Relaxed point defects in Cu2Ga2Te3S (C2)

Each is one defect in a periodic cell, named by the atoms that it adds and removes. Nearby atoms may have rearranged, and its site needn't be the most stable one. Unless it was free, the lattice is the bulk crystal's, which may come from another functional.

One Te vacancy (Cu16Ga16S8Te23), relaxed in r2SCAN+rVV10:
63
Lattice="0 -11.674 0 -10.323 5.837 -5.2133 5.1234 -5.837 -10.4421" pbc="T T T"
Te -5.199 -7.409 -15.59
Te -2.722 -10.247 -14.332
Te -2.621 -4.669 -14.312
Ga -4.687 -3.207 -13.671
Ga -4.657 -8.72 -13.246
S -0.084 -13.265 -13.059
S -6.471 -4.541 -13.054
S -0.215 -7.404 -13
S -6.468 1.355 -13.044
Ga -1.919 -11.906 -12.48
Ga -2.36 -6.334 -12.187
Te 2.478 -10.361 -11.681
Te 2.495 -4.54 -11.672
Te -3.957 -1.648 -11.665
Cu 0.544 -14.596 -11.326
Cu 0.55 -8.717 -11.334
Cu -4.618 -7.157 -11.318
Cu -5.905 -0.011 -11.329
Te -1.337 -10.281 -10.457
Te -7.473 -7.389 -10.528
Te -1.323 -4.526 -10.453
Cu 3.222 -11.666 -9.601
Cu 3.257 -5.811 -9.57
Cu -3.191 -3.006 -9.584
Cu -3.182 -8.772 -9.467
Te -5.058 -4.774 -9.381
Te -5.154 1.338 -9.259
Te 1.268 -13.31 -9.228
Te 1.312 -7.442 -9.223
Ga -7.124 -3.289 -8.53
Ga -0.806 -11.936 -8.43
Ga -0.74 -6.059 -8.397
Ga -7.229 2.701 -8.407
S -2.631 -1.628 -7.851
S -2.581 -7.412 -7.8
S -8.995 -4.548 -7.844
S -9.02 1.315 -7.81
Ga 2.054 -9.045 -7.293
Ga -4.436 -0.257 -7.264
Ga -4.441 -6.088 -7.207
Ga 2.029 -3.191 -7.227
Te -0.035 -10.395 -6.455
Te -6.496 -1.679 -6.52
Te -6.525 -7.455 -6.37
Te -0.058 -4.515 -6.395
Cu -1.992 -8.784 -6.062
Cu -2.021 -2.901 -6.061
Cu -8.447 -5.783 -6.015
Cu -8.446 -0.035 -6.046
Te 2.563 -7.436 -5.245
Te -3.921 -4.456 -5.204
Te -3.901 1.329 -5.214
Cu 0.807 -11.727 -4.413
Cu 0.7 -5.857 -4.342
Cu -5.832 -2.898 -4.328
Cu -5.815 2.827 -4.309
Te -1.252 -7.471 -3.969
Te -1.244 -1.593 -3.994
Ga -3.353 -6.102 -3.21
Ga -3.436 -0.299 -3.164
Ga -0.5 -9.038 -1.98
Ga -0.545 -3.18 -2.031
Te 0.001 -1.557 -0.008
